Relaxed structures from a DFT study of Ge on N's site in GaN (P63mc)

They can include metastable forms and reference structures, such as a clean host or a free molecule. Learned potentials proposed many of the starting structures, and made any amorphous part.

A periodic cell (Ga150GeN149, charge +1, net moment 2 μB), relaxed in HSE06:
300
Lattice="15.9242 0 0 -7.9621 13.7908 0 0 0 15.534" pbc="T T T"
Ga 0 1.828 -0.001
Ga 3.182 1.838 0
Ga 12.741 1.838 0
Ga -1.618 4.538 0.003
Ga 1.617 4.538 0.003
Ga 7.962 4.597 -0.002
Ga -3.19 7.353 0.011
Ga 3.189 7.353 0.011
Ga -4.841 10.121 0.003
Ga 4.84 10.121 0.003
Ga 7.962 10.116 0
Ga -6.379 12.877 -0.001
Ga -3.224 12.923 0.003
Ga 0 12.877 0.011
Ga 3.223 12.923 0.003
Ga 6.378 12.877 -0.001
Ga -0.001 7.028 0.169
Ga -1.877 10.278 0.169
Ga 1.876 10.277 0.169
N 6.368 1.84 1.95
N 9.555 1.84 1.95
N 4.777 4.595 1.95
N 11.146 4.595 1.95
N 6.371 7.356 1.95
N 9.552 7.356 1.95
N 0 1.837 1.951
N 3.182 1.838 1.951
N 12.741 1.838 1.951
N -1.597 4.588 1.955
N 1.596 4.589 1.955
N 7.962 4.597 1.951
N -3.185 7.356 1.963
N 3.184 7.356 1.963
N -4.787 10.114 1.955
N 4.786 10.114 1.955
N 7.962 10.116 1.951
N -6.372 12.873 1.951
N -3.191 12.88 1.955
N 0 12.871 1.963
N 3.19 12.88 1.955
N 6.371 12.873 1.951
N 0 7.299 2.053
N -1.641 10.141 2.053
N 1.641 10.142 2.053
Ga 1.591 0.919 2.591
Ga 4.774 0.93 2.594
Ga 7.962 0.932 2.59
Ga 11.149 0.93 2.594
Ga 14.332 0.919 2.591
Ga 0 3.67 2.594
Ga 3.192 3.67 2.594
Ga 6.371 3.679 2.589
Ga 9.552 3.679 2.589
Ga 12.731 3.67 2.594
Ga -1.627 6.409 2.641
Ga 1.626 6.409 2.641
Ga 4.787 6.43 2.59
Ga 7.962 6.434 2.589
Ga 11.136 6.43 2.59
Ga -3.226 9.179 2.641
Ga 0 9.194 2.574
Ga 3.225 9.179 2.641
Ga 6.379 9.191 2.594
Ga 9.544 9.191 2.594
Ga -4.784 11.956 2.594
Ga -1.6 11.995 2.641
Ga 1.599 11.995 2.641
Ga 4.783 11.956 2.594
Ga 7.962 11.953 2.591
N 1.592 0.92 4.542
N 4.776 0.924 4.542
N 7.962 0.927 4.539
N 11.147 0.924 4.542
N 14.331 0.92 4.542
N 0 3.675 4.542
N 3.188 3.675 4.542
N 6.37 3.678 4.54
N 9.553 3.678 4.54
N 12.736 3.675 4.542
N 4.783 6.432 4.539
N 7.962 6.435 4.54
N 11.14 6.432 4.539
N -0.001 9.194 4.532
N 6.373 9.192 4.542
N 9.55 9.192 4.542
N -4.78 11.954 4.542
N 4.779 11.954 4.542
N 7.962 11.952 4.542
N -1.605 6.427 4.572
N 1.604 6.427 4.572
N -3.199 9.188 4.572
N 3.198 9.188 4.572
N -1.595 11.967 4.572
N 1.594 11.967 4.572
Ga 0 1.836 5.18
Ga 3.184 1.839 5.181
Ga 6.369 1.843 5.18
Ga 9.554 1.843 5.181
Ga 12.74 1.839 5.181
Ga -1.595 4.582 5.187
Ga 1.594 4.582 5.187
Ga 4.78 4.595 5.18
Ga 7.962 4.597 5.179
Ga 11.143 4.595 5.181
Ga -3.201 7.346 5.192
Ga 3.2 7.346 5.192
Ga 0 7.353 5.175
Ga 6.373 7.354 5.18
Ga 9.55 7.354 5.18
Ga -4.792 10.119 5.187
Ga -1.595 10.115 5.175
Ga 1.594 10.114 5.175
Ga 4.791 10.119 5.187
Ga 7.962 10.114 5.181
Ga -6.373 12.873 5.18
Ga -3.197 12.881 5.187
Ga 0 12.89 5.192
Ga 3.196 12.881 5.187
Ga 6.372 12.873 5.18
N 0 1.837 7.13
N 3.184 1.839 7.131
N 6.369 1.841 7.132
N 9.555 1.841 7.132
N 12.74 1.839 7.131
N -1.594 4.585 7.13
N 1.593 4.585 7.13
N 4.778 4.596 7.132
N 7.962 4.597 7.131
N 11.145 4.596 7.132
N -3.196 7.349 7.129
N 3.195 7.349 7.13
N 0 7.351 7.127
N 6.371 7.355 7.132
N 9.552 7.355 7.132
N -4.789 10.119 7.13
N -1.597 10.116 7.127
N 1.596 10.116 7.127
N 4.788 10.119 7.13
N 7.962 10.114 7.131
N -6.372 12.873 7.13
N -3.196 12.878 7.13
N 0 12.884 7.13
N 3.195 12.878 7.13
N 6.371 12.873 7.13
Ga -1.604 6.426 7.743
Ga 1.603 6.426 7.743
Ga -3.2 9.19 7.743
Ga -0.001 9.194 7.745
Ga 3.199 9.19 7.743
Ga -1.596 11.967 7.743
Ga 1.595 11.967 7.743
Ga 1.591 0.919 7.767
Ga 4.776 0.924 7.769
Ga 7.962 0.928 7.772
Ga 11.148 0.924 7.769
Ga 14.332 0.919 7.767
Ga 0 3.672 7.769
Ga 3.188 3.675 7.769
Ga 6.37 3.678 7.768
Ga 9.553 3.678 7.768
Ga 12.735 3.675 7.769
Ga 4.784 6.432 7.772
Ga 7.962 6.435 7.768
Ga 11.139 6.432 7.772
Ga 6.374 9.193 7.769
Ga 9.55 9.193 7.769
Ga -4.783 11.955 7.769
Ga 4.782 11.955 7.769
Ga 7.962 11.953 7.767
N 1.591 0.919 9.719
N 4.776 0.924 9.72
N 7.962 0.924 9.723
N 11.147 0.924 9.72
N 14.332 0.919 9.719
N 0 3.676 9.72
N 3.188 3.675 9.72
N 6.37 3.678 9.72
N 9.553 3.678 9.72
N 12.735 3.675 9.72
N -1.614 6.42 9.686
N 1.613 6.42 9.686
N 4.781 6.434 9.723
N 7.962 6.435 9.72
N 11.143 6.434 9.723
N -3.21 9.184 9.686
N -0.001 9.194 9.705
N 3.209 9.184 9.686
N 6.374 9.192 9.72
N 9.55 9.192 9.72
N -4.779 11.953 9.72
N -1.596 11.979 9.686
N 1.595 11.978 9.686
N 4.778 11.953 9.72
N 7.962 11.953 9.719
Ga -1.597 4.591 10.348
Ga 1.596 4.591 10.348
Ga 0 7.31 10.256
Ga -3.187 7.354 10.343
Ga 3.186 7.354 10.343
Ga -4.785 10.114 10.348
Ga -1.632 10.136 10.256
Ga 1.631 10.136 10.256
Ga 4.784 10.114 10.348
Ga -3.189 12.878 10.348
Ga 0 12.874 10.343
Ga 3.188 12.878 10.348
Ga 0 1.837 10.354
Ga 3.183 1.838 10.352
Ga 6.369 1.842 10.355
Ga 9.554 1.842 10.355
Ga 12.74 1.838 10.352
Ga 4.779 4.596 10.355
Ga 7.962 4.597 10.354
Ga 11.144 4.596 10.355
Ga 6.371 7.354 10.355
Ga 9.552 7.354 10.355
Ga 7.962 10.115 10.352
Ga -6.372 12.873 10.354
Ga 6.371 12.873 10.354
N 0 7.289 12.186
N -1.651 10.147 12.186
N 1.65 10.147 12.186
N 0 1.837 12.308
N 3.183 1.838 12.305
N 6.371 1.839 12.309
N 9.552 1.839 12.309
N 12.74 1.838 12.305
N -1.595 4.591 12.305
N 1.594 4.591 12.305
N 4.778 4.599 12.309
N 7.962 4.597 12.307
N 11.146 4.599 12.309
N -3.178 7.36 12.308
N 3.177 7.36 12.308
N 6.368 7.354 12.309
N 9.555 7.354 12.309
N -4.784 10.114 12.305
N 4.783 10.114 12.305
N 7.962 10.115 12.305
N -6.372 12.873 12.308
N -3.189 12.877 12.305
N 0 12.863 12.308
N 3.188 12.877 12.305
N 6.371 12.873 12.308
Ga -0.001 9.194 12.541
Ga 1.592 0.92 12.94
Ga 4.776 0.924 12.934
Ga 7.962 0.916 12.942
Ga 11.147 0.924 12.934
Ga 14.331 0.92 12.94
Ga 0 3.674 12.936
Ga 3.188 3.675 12.934
Ga 6.371 3.679 12.941
Ga 9.552 3.679 12.941
Ga 12.735 3.675 12.934
Ga -1.582 6.434 12.919
Ga 1.581 6.434 12.918
Ga 4.774 6.438 12.942
Ga 7.962 6.434 12.941
Ga 11.149 6.438 12.942
Ga -3.182 9.204 12.918
Ga 3.181 9.204 12.919
Ga 6.373 9.192 12.934
Ga 9.55 9.192 12.934
Ga -1.6 11.944 12.918
Ga 1.599 11.944 12.919
Ga -4.781 11.954 12.936
Ga 4.78 11.954 12.936
Ga 7.962 11.952 12.94
Ge -0.001 9.194 14.8
N 1.593 0.92 14.895
N 4.774 0.94 14.89
N 7.962 0.916 14.899
N 11.149 0.94 14.89
N 14.331 0.92 14.895
N 0 3.669 14.898
N 3.201 3.665 14.89
N 6.372 3.68 14.895
N 9.551 3.68 14.895
N 12.722 3.665 14.89
N -1.616 6.386 14.894
N 1.615 6.386 14.894
N 4.774 6.438 14.899
N 7.962 6.433 14.895
N 11.15 6.438 14.899
N -3.24 9.199 14.894
N 3.239 9.199 14.894
N 6.389 9.186 14.89
N 9.535 9.186 14.89
N -4.785 11.957 14.898
N -1.624 11.997 14.894
N 1.623 11.997 14.894
N 4.784 11.957 14.898
N 7.962 11.951 14.895
Ga 6.372 1.845 15.531
Ga 9.551 1.845 15.531
Ga 4.784 4.597 15.531
Ga 11.14 4.597 15.531
Ga 6.373 7.35 15.531
Ga 9.55 7.35 15.531

A periodic cell (Ga150GeN149, net moment 1 μB), relaxed in HSE06:
300
Lattice="15.9242 0 0 -7.9621 13.7908 0 0 0 15.534" pbc="T T T"
Ga -0.004 1.825 0
Ga 3.18 1.837 0.002
Ga 12.741 1.839 0.001
Ga -1.609 4.548 0.003
Ga 1.625 4.521 0.005
Ga 7.966 4.6 -0.001
Ga 3.181 7.342 0.003
Ga -3.161 7.368 0.005
Ga -4.825 10.123 0.002
Ga 4.834 10.116 0.002
Ga 7.963 10.115 0.001
Ga -6.384 12.875 0
Ga -3.235 12.939 0.005
Ga -0.013 12.878 0.002
Ga 3.217 12.922 0.002
Ga 6.373 12.873 0
Ga 0.057 7.082 0.122
Ga -1.797 10.304 0.124
Ga 1.85 10.269 0.145
N -0.003 1.831 1.954
N 3.179 1.836 1.956
N 6.367 1.842 1.951
N 9.556 1.843 1.952
N 12.739 1.835 1.953
N -1.598 4.579 1.958
N 1.599 4.575 1.961
N 4.778 4.594 1.951
N 7.963 4.598 1.953
N 11.148 4.597 1.951
N -3.18 7.358 1.962
N 3.184 7.351 1.961
N 6.373 7.355 1.952
N 9.554 7.357 1.951
N -4.794 10.117 1.957
N 1.636 10.14 2.041
N 4.785 10.112 1.956
N 7.959 10.115 1.953
N -6.378 12.872 1.954
N -3.2 12.888 1.961
N -0.004 12.875 1.961
N 3.187 12.88 1.956
N 6.367 12.87 1.953
N 0.005 7.282 2.054
N -1.652 10.155 2.054
Ga -0.015 9.184 2.544
Ga 1.589 0.917 2.593
Ga 4.772 0.931 2.597
Ga 7.96 0.93 2.586
Ga 11.147 0.928 2.594
Ga 14.33 0.917 2.592
Ga -0.001 3.668 2.593
Ga 3.192 3.668 2.597
Ga 6.372 3.68 2.588
Ga 9.555 3.681 2.589
Ga 12.733 3.67 2.593
Ga -1.614 6.409 2.626
Ga 1.618 6.403 2.634
Ga 4.784 6.43 2.586
Ga 7.965 6.435 2.589
Ga 11.145 6.435 2.585
Ga -3.218 9.189 2.625
Ga 3.214 9.176 2.629
Ga 6.376 9.19 2.593
Ga 9.545 9.193 2.593
Ga -4.786 11.956 2.593
Ga -1.607 11.992 2.635
Ga 1.591 11.988 2.63
Ga 4.778 11.953 2.592
Ga 7.959 11.952 2.592
N 1.591 0.919 4.545
N 4.776 0.926 4.546
N 7.962 0.929 4.539
N 11.145 0.923 4.544
N 14.329 0.918 4.544
N -0.001 3.672 4.544
N 3.189 3.674 4.546
N 6.371 3.679 4.542
N 9.554 3.679 4.542
N 12.734 3.673 4.544
N 4.785 6.431 4.539
N 7.962 6.435 4.542
N 11.14 6.432 4.538
N -0.003 9.193 4.52
N 6.371 9.192 4.543
N 9.548 9.192 4.544
N -4.783 11.954 4.544
N 4.777 11.952 4.542
N 7.959 11.951 4.544
N -1.606 6.424 4.567
N 1.607 6.423 4.572
N -3.202 9.188 4.567
N 3.196 9.187 4.566
N -1.597 11.971 4.572
N 1.591 11.966 4.566
Ga -0.002 1.835 5.181
Ga 3.183 1.838 5.183
Ga 6.369 1.843 5.181
Ga 9.554 1.843 5.18
Ga 12.738 1.838 5.182
Ga -1.595 4.584 5.184
Ga 1.594 4.582 5.186
Ga 4.78 4.595 5.181
Ga 7.962 4.598 5.179
Ga 11.145 4.597 5.18
Ga -3.198 7.348 5.185
Ga 3.198 7.345 5.187
Ga -0.001 7.353 5.163
Ga 6.372 7.353 5.18
Ga 9.553 7.354 5.179
Ga -4.79 10.117 5.184
Ga -1.595 10.114 5.163
Ga 1.587 10.111 5.165
Ga 4.786 10.116 5.184
Ga 7.96 10.113 5.182
Ga -6.374 12.872 5.181
Ga -3.197 12.881 5.186
Ga -0.002 12.889 5.188
Ga 3.192 12.878 5.184
Ga 6.369 12.871 5.181
N -0.002 1.835 7.132
N 3.183 1.838 7.133
N 6.369 1.841 7.132
N 9.554 1.841 7.132
N 12.739 1.838 7.133
N -1.594 4.584 7.129
N 1.592 4.583 7.13
N 4.779 4.596 7.132
N 7.962 4.598 7.132
N 11.146 4.597 7.132
N -3.195 7.349 7.126
N 0 7.35 7.119
N 3.196 7.349 7.127
N 6.371 7.354 7.132
N 9.553 7.355 7.132
N -4.789 10.119 7.129
N -1.597 10.116 7.119
N 1.595 10.115 7.119
N 4.786 10.118 7.129
N 7.961 10.114 7.133
N -6.374 12.872 7.132
N -3.197 12.879 7.13
N 0 12.885 7.127
N 3.193 12.878 7.129
N 6.37 12.872 7.132
Ga -1.602 6.428 7.741
Ga 1.601 6.427 7.74
Ga -3.197 9.19 7.741
Ga -0.002 9.193 7.74
Ga 3.194 9.189 7.742
Ga -1.596 11.964 7.74
Ga 1.593 11.963 7.742
Ga 1.59 0.919 7.768
Ga 4.776 0.923 7.769
Ga 7.962 0.926 7.772
Ga 11.146 0.923 7.769
Ga 14.331 0.918 7.768
Ga -0.001 3.672 7.769
Ga 3.187 3.675 7.769
Ga 6.371 3.679 7.77
Ga 9.554 3.679 7.769
Ga 12.737 3.676 7.77
Ga 4.782 6.433 7.772
Ga 7.963 6.436 7.769
Ga 11.143 6.434 7.772
Ga 6.372 9.193 7.769
Ga 9.551 9.193 7.77
Ga -4.783 11.954 7.769
Ga 4.779 11.953 7.769
Ga 7.96 11.952 7.768
N 1.591 0.919 9.719
N 4.776 0.925 9.719
N 7.962 0.925 9.723
N 11.147 0.924 9.72
N 14.331 0.918 9.72
N -0.001 3.675 9.719
N 3.189 3.675 9.719
N 6.371 3.679 9.721
N 9.555 3.68 9.721
N 12.736 3.675 9.72
N -1.612 6.421 9.683
N 1.613 6.42 9.683
N 4.781 6.434 9.723
N 7.963 6.436 9.721
N 11.146 6.435 9.724
N -3.207 9.185 9.684
N -0.001 9.193 9.695
N 3.206 9.183 9.685
N 6.373 9.192 9.72
N 9.551 9.193 9.72
N -4.78 11.953 9.719
N -1.596 11.979 9.683
N 1.593 11.976 9.685
N 4.776 11.952 9.72
N 7.96 11.952 9.72
Ga 0.001 7.314 10.265
Ga -3.182 7.357 10.349
Ga 3.184 7.354 10.346
Ga -1.627 10.135 10.265
Ga 1.624 10.132 10.263
Ga -0.002 12.872 10.346
Ga -0.001 1.837 10.356
Ga 3.183 1.838 10.354
Ga 6.369 1.841 10.358
Ga 9.554 1.842 10.357
Ga 12.739 1.839 10.355
Ga -1.595 4.594 10.352
Ga 1.595 4.592 10.35
Ga 4.778 4.596 10.358
Ga 7.963 4.598 10.357
Ga 11.147 4.598 10.358
Ga 6.371 7.354 10.357
Ga 9.555 7.355 10.358
Ga -4.781 10.113 10.352
Ga 4.78 10.112 10.351
Ga 7.962 10.114 10.355
Ga -6.372 12.872 10.356
Ga -3.188 12.877 10.35
Ga 3.185 12.876 10.351
Ga 6.369 12.871 10.356
N 0.005 7.287 12.184
N 1.65 10.147 12.187
N -1.648 10.153 12.185
N -0.002 1.835 12.308
N 3.181 1.837 12.303
N 6.371 1.84 12.31
N 9.553 1.842 12.31
N 12.74 1.839 12.306
N -1.593 4.591 12.304
N 1.596 4.586 12.301
N 4.778 4.598 12.31
N 7.964 4.599 12.309
N 11.149 4.602 12.311
N -3.171 7.363 12.309
N 3.179 7.358 12.307
N 6.371 7.353 12.31
N 9.559 7.355 12.311
N -4.782 10.116 12.305
N 4.782 10.113 12.305
N 7.962 10.114 12.306
N -6.374 12.872 12.308
N -3.193 12.881 12.301
N -0.001 12.867 12.307
N 3.187 12.877 12.305
N 6.368 12.871 12.308
Ga 0.002 9.195 12.597
Ga 1.591 0.919 12.942
Ga 4.774 0.924 12.939
Ga 7.962 0.917 12.945
Ga 11.147 0.924 12.937
Ga 14.33 0.919 12.942
Ga 0.001 3.674 12.94
Ga 3.187 3.673 12.939
Ga 6.372 3.68 12.944
Ga 9.556 3.682 12.944
Ga 12.74 3.677 12.939
Ga -1.572 6.437 12.935
Ga 1.582 6.429 12.935
Ga 4.774 6.438 12.945
Ga 7.966 6.436 12.945
Ga 11.159 6.443 12.947
Ga -3.173 9.211 12.934
Ga 3.175 9.202 12.925
Ga 6.373 9.193 12.937
Ga 9.555 9.195 12.939
Ga -1.603 11.948 12.935
Ga 1.594 11.941 12.925
Ga -4.78 11.955 12.94
Ga 4.776 11.952 12.938
Ga 7.96 11.951 12.942
Ge -0.028 9.175 14.839
N 1.589 0.917 14.897
N 7.965 0.928 14.899
N 11.151 0.943 14.891
N 14.327 0.915 14.897
N 4.766 0.957 14.891
N 3.211 3.649 14.891
N 0.001 3.656 14.899
N 6.378 3.683 14.897
N 9.557 3.686 14.897
N 12.726 3.662 14.893
N 1.658 6.319 14.893
N -1.606 6.37 14.899
N 4.784 6.436 14.9
N 7.969 6.436 14.897
N 11.161 6.444 14.902
N -3.241 9.216 14.9
N 3.244 9.197 14.895
N 6.39 9.187 14.892
N 9.536 9.191 14.893
N -4.794 11.963 14.899
N 1.626 12.01 14.894
N 4.781 11.955 14.899
N 7.956 11.951 14.897
N -1.66 12.07 14.892
Ga 6.37 1.847 15.53
Ga 9.553 1.849 15.531
Ga 4.783 4.595 15.53
Ga 11.15 4.604 15.531
Ga 6.377 7.35 15.532
Ga 9.561 7.355 15.531

A periodic cell (Ga150GeN149, charge -1), relaxed in HSE06:
300
Lattice="15.9242 0 0 -7.9621 13.7908 0 0 0 15.534" pbc="T T T"
Ga 0 1.828 0.001
Ga 3.182 1.837 0.003
Ga 12.741 1.837 0.003
Ga -1.619 4.536 0.004
Ga 1.618 4.536 0.004
Ga 7.962 4.597 -0.001
Ga -4.844 10.121 0.004
Ga 4.843 10.121 0.004
Ga 7.962 10.116 0.003
Ga -6.38 12.877 0.001
Ga -3.225 12.925 0.004
Ga 3.224 12.925 0.004
Ga 6.379 12.877 0.001
Ga -0.001 7.11 0.091
Ga -1.805 10.236 0.091
Ga 1.804 10.236 0.091
N 0 1.833 1.956
N 3.181 1.837 1.957
N 6.367 1.841 1.953
N 9.556 1.841 1.953
N 12.742 1.837 1.957
N -1.6 4.575 1.962
N 1.599 4.575 1.962
N 4.778 4.594 1.953
N 7.962 4.597 1.954
N 11.145 4.594 1.953
N 0 7.279 2.048
N -3.185 7.355 1.959
N 3.185 7.355 1.959
N 6.372 7.356 1.953
N 9.551 7.356 1.953
N -4.8 10.118 1.962
N 4.799 10.118 1.962
N 7.962 10.117 1.957
N -1.659 10.151 2.048
N 1.658 10.151 2.048
N -6.375 12.874 1.956
N -3.2 12.888 1.962
N 0 12.872 1.959
N 3.199 12.888 1.962
N 6.374 12.874 1.956
Ga 0 9.194 2.506
Ga 1.591 0.919 2.593
Ga 4.774 0.928 2.595
Ga 7.962 0.922 2.582
Ga 11.149 0.928 2.595
Ga 14.332 0.919 2.593
Ga 0 3.672 2.592
Ga 3.191 3.671 2.595
Ga 6.37 3.678 2.588
Ga 9.553 3.678 2.588
Ga 12.733 3.671 2.595
Ga -1.612 6.412 2.619
Ga 1.612 6.412 2.619
Ga 4.779 6.435 2.582
Ga 7.962 6.435 2.588
Ga 11.145 6.435 2.582
Ga -3.216 9.189 2.619
Ga 3.215 9.189 2.619
Ga 6.378 9.192 2.595
Ga 9.545 9.192 2.595
Ga -4.783 11.955 2.592
Ga -1.604 11.981 2.619
Ga 1.603 11.981 2.619
Ga 4.782 11.955 2.592
Ga 7.962 11.953 2.593
N 1.592 0.919 4.546
N 4.776 0.926 4.547
N 7.962 0.929 4.538
N 11.147 0.926 4.547
N 14.331 0.919 4.546
N 0 3.673 4.545
N 3.19 3.674 4.547
N 6.371 3.678 4.542
N 9.553 3.678 4.542
N 12.734 3.674 4.547
N 4.785 6.431 4.538
N 7.962 6.434 4.542
N 11.138 6.431 4.538
N 0 9.194 4.507
N 6.375 9.191 4.547
N 9.548 9.191 4.547
N -4.782 11.954 4.545
N 4.781 11.954 4.545
N 7.962 11.952 4.546
N -1.608 6.424 4.566
N 1.607 6.424 4.566
N -3.204 9.186 4.566
N 3.203 9.186 4.566
N -1.596 11.971 4.566
N 1.595 11.971 4.566
Ga 0 7.359 5.149
Ga -1.59 10.111 5.149
Ga 1.589 10.111 5.149
Ga 0 1.837 5.181
Ga 3.184 1.839 5.183
Ga 6.37 1.842 5.179
Ga 9.553 1.842 5.179
Ga 12.739 1.839 5.183
Ga -1.595 4.587 5.182
Ga 1.594 4.587 5.182
Ga 4.78 4.596 5.179
Ga 7.962 4.597 5.179
Ga 11.143 4.596 5.179
Ga -3.198 7.348 5.181
Ga 3.197 7.348 5.181
Ga 6.371 7.353 5.179
Ga 9.552 7.353 5.179
Ga -4.788 10.116 5.182
Ga 4.787 10.116 5.182
Ga 7.962 10.113 5.183
Ga -6.372 12.872 5.181
Ga -3.193 12.878 5.182
Ga 0 12.886 5.181
Ga 3.192 12.878 5.182
Ga 6.371 12.872 5.181
N 0 1.836 7.133
N 3.184 1.838 7.134
N 6.369 1.841 7.133
N 9.554 1.841 7.132
N 12.74 1.838 7.134
N -1.594 4.585 7.129
N 1.593 4.585 7.129
N 4.779 4.596 7.132
N 7.962 4.597 7.133
N 11.145 4.596 7.132
N -3.197 7.348 7.124
N 3.196 7.348 7.124
N -0.001 7.35 7.11
N 6.371 7.354 7.132
N 9.552 7.354 7.132
N -4.789 10.118 7.129
N -1.597 10.116 7.11
N 1.596 10.116 7.11
N 4.788 10.119 7.129
N 7.962 10.114 7.134
N -6.373 12.873 7.133
N -3.195 12.878 7.129
N 0 12.885 7.124
N 3.195 12.878 7.129
N 6.372 12.873 7.133
Ga -1.6 6.43 7.738
Ga 1.599 6.43 7.738
Ga -3.194 9.19 7.738
Ga 0 9.194 7.734
Ga 3.193 9.19 7.738
Ga -1.594 11.961 7.738
Ga 1.593 11.961 7.738
Ga 1.592 0.919 7.769
Ga 4.777 0.922 7.77
Ga 7.962 0.923 7.773
Ga 11.147 0.922 7.77
Ga 14.332 0.919 7.769
Ga 0 3.674 7.769
Ga 3.186 3.676 7.77
Ga 6.37 3.678 7.771
Ga 9.554 3.678 7.77
Ga 12.737 3.676 7.77
Ga 4.78 6.434 7.773
Ga 7.962 6.435 7.77
Ga 11.143 6.434 7.773
Ga 6.371 9.193 7.77
Ga 9.552 9.193 7.77
Ga -4.78 11.953 7.769
Ga 4.78 11.954 7.769
Ga 7.962 11.952 7.769
N 1.591 0.919 9.72
N 4.777 0.924 9.72
N 7.962 0.923 9.723
N 11.147 0.924 9.72
N 14.332 0.919 9.72
N 0 3.676 9.718
N 3.188 3.675 9.72
N 6.37 3.678 9.722
N 9.553 3.678 9.722
N 12.735 3.675 9.72
N -1.613 6.422 9.68
N 1.612 6.422 9.68
N 4.78 6.434 9.723
N 7.962 6.435 9.722
N 11.144 6.434 9.723
N -3.207 9.184 9.68
N 0 9.194 9.685
N 3.206 9.184 9.68
N 6.373 9.192 9.72
N 9.55 9.192 9.72
N -4.779 11.953 9.718
N -1.595 11.976 9.68
N 1.594 11.976 9.68
N 4.778 11.953 9.718
N 7.962 11.953 9.72
Ga 0 7.32 10.27
Ga -1.623 10.131 10.27
Ga 1.622 10.131 10.27
Ga 0 1.839 10.357
Ga 3.184 1.839 10.356
Ga 6.37 1.839 10.36
Ga 9.554 1.839 10.36
Ga 12.739 1.839 10.356
Ga -1.595 4.597 10.353
Ga 1.594 4.597 10.353
Ga 4.777 4.597 10.36
Ga 7.962 4.597 10.359
Ga 11.146 4.597 10.36
Ga -3.181 7.357 10.35
Ga 3.18 7.357 10.35
Ga 6.369 7.355 10.36
Ga 9.554 7.355 10.36
Ga -4.779 10.112 10.353
Ga 4.778 10.112 10.353
Ga 7.962 10.113 10.356
Ga -6.37 12.871 10.357
Ga -3.185 12.873 10.353
Ga 0 12.867 10.35
Ga 3.184 12.873 10.353
Ga 6.369 12.871 10.357
N 0 7.285 12.182
N -1.653 10.148 12.182
N 1.652 10.148 12.182
N 0 1.836 12.308
N 3.183 1.838 12.305
N 6.371 1.838 12.311
N 9.552 1.838 12.311
N 12.741 1.838 12.305
N -1.595 4.588 12.301
N 1.594 4.588 12.301
N 4.777 4.599 12.311
N 7.962 4.597 12.31
N 11.146 4.599 12.311
N -3.177 7.36 12.307
N 3.176 7.36 12.307
N 6.368 7.354 12.311
N 9.555 7.354 12.311
N -4.786 10.115 12.301
N 4.786 10.115 12.301
N 7.962 10.115 12.305
N -6.373 12.873 12.308
N -3.192 12.878 12.301
N 0 12.862 12.307
N 3.191 12.878 12.301
N 6.372 12.873 12.308
Ga 0 9.194 12.647
Ga 1.592 0.92 12.944
Ga 4.775 0.92 12.942
Ga 7.962 0.908 12.95
Ga 11.148 0.92 12.942
Ga 14.331 0.92 12.944
Ga 0 3.678 12.942
Ga 3.184 3.676 12.942
Ga 6.369 3.677 12.947
Ga 9.554 3.677 12.947
Ga 12.74 3.676 12.942
Ga -1.575 6.438 12.943
Ga 1.574 6.438 12.943
Ga 4.767 6.441 12.95
Ga 7.962 6.436 12.947
Ga 11.156 6.441 12.95
Ga -3.174 9.208 12.943
Ga 3.173 9.208 12.943
Ga 6.37 9.195 12.942
Ga 9.553 9.195 12.942
Ga -1.599 11.935 12.943
Ga 1.598 11.935 12.943
Ga -4.778 11.952 12.942
Ga 4.777 11.952 12.942
Ga 7.962 11.952 12.944
N 1.591 0.919 14.898
N 7.962 0.921 14.902
N 14.333 0.919 14.898
N 4.764 0.952 14.893
N 11.159 0.952 14.893
N 0 3.654 14.9
N 3.206 3.651 14.893
N 6.373 3.679 14.899
N 9.551 3.68 14.899
N 12.717 3.651 14.893
N -1.644 6.328 14.895
N 1.643 6.329 14.895
N 4.778 6.435 14.902
N 7.962 6.432 14.899
N 11.145 6.435 14.902
N -3.303 9.204 14.895
Ge -0.001 9.194 14.872
N 3.303 9.204 14.895
N 6.403 9.188 14.893
N 9.52 9.188 14.893
N -4.798 11.964 14.9
N -1.66 12.05 14.895
N 1.659 12.049 14.895
N 4.797 11.964 14.9
N 7.962 11.953 14.898
Ga 6.371 1.839 15.53
Ga 9.553 1.839 15.53
Ga 4.778 4.598 15.53
Ga 11.145 4.598 15.53
Ga -3.168 7.365 15.529
Ga 3.167 7.365 15.53
Ga 6.369 7.354 15.53
Ga 9.554 7.354 15.53
Ga -0.001 12.852 15.529
